Relaxed structures from a DFT study of the aqueous oxidation of the Ge-H bond of Ge(GeH3)2(SiH3)-H (a cluster model of SiGe) by peracetic acid; 3 further explicit waters, one-step oxidation

They can include metastable forms and fragments. Learned potentials proposed many of the starting structures.

The reactants' complex (2 C, 3 Ge, 20 H, 6 O and 1 Si atoms, singlet), relaxed in B3LYP-D4 in a continuum of water:
32
pbc="F F F"
Si 3.364 0.04 -0.825
Ge 1 0.243 -1.084
Ge 0.332 2.585 -1.205
Ge 0.215 -0.893 -3.094
H 0.319 -0.423 0.126
O -2.639 1.322 1.67
O -1.256 1.65 1.825
C -0.548 0.705 2.481
C 0.864 1.157 2.693
O -1.03 -0.346 2.855
O -2.032 -2.507 -0.475
O -2.768 0.104 -0.626
O -0.349 -2.831 1.681
H 4.062 0.65 -1.987
H 3.821 0.732 0.41
H 3.771 -1.388 -0.735
H -1.204 2.707 -1.289
H 0.929 3.226 -2.478
H 0.824 3.394 0.012
H -1.216 -0.435 -3.446
H 0.188 -2.424 -2.891
H 1.129 -0.581 -4.298
H -2.656 0.846 0.768
H 0.95 1.512 3.733
H 1.534 0.297 2.561
H 1.139 1.969 2.01
H -1.541 -2.786 -1.263
H -1.408 -2.654 0.279
H -2.457 -0.84 -0.589
H -2.195 0.539 -1.276
H -0.512 -2.016 2.197
H -0.628 -3.555 2.262

The products' complex (2 C, 3 Ge, 20 H, 6 O and 1 Si atoms, singlet), relaxed in B3LYP-D4 in a continuum of water:
32
pbc="F F F"
Si 1.512 2.742 0.119
Ge 0.581 0.927 -1.146
Ge -1.837 0.895 -1.49
Ge 1.816 0.268 -3.153
H -1.662 -0.599 2.214
O -0.896 -0.003 2.389
O 0.782 -0.584 0.035
C 2.005 -0.933 0.419
C 2.051 -2.179 1.255
O 2.99 -0.279 0.095
O -2.909 -1.781 1.683
O -1.22 -2.552 -0.349
O -1.71 2.618 2.115
H 2.884 3.037 -0.364
H 0.672 3.955 -0.044
H 1.559 2.355 1.55
H -2.609 0.86 -0.161
H -2.215 -0.335 -2.337
H -2.209 2.173 -2.266
H 3.244 0.843 -3.138
H 1.879 -1.27 -3.2
H 1.073 0.786 -4.399
H -0.292 -0.186 1.646
H 1.307 -2.118 2.062
H 1.779 -3.037 0.62
H 3.056 -2.33 1.666
H -3.66 -1.305 1.299
H -2.383 -2.095 0.907
H -0.501 -1.897 -0.225
H -1.599 -2.332 -1.214
H -1.426 1.674 2.195
H -2.064 2.682 1.215
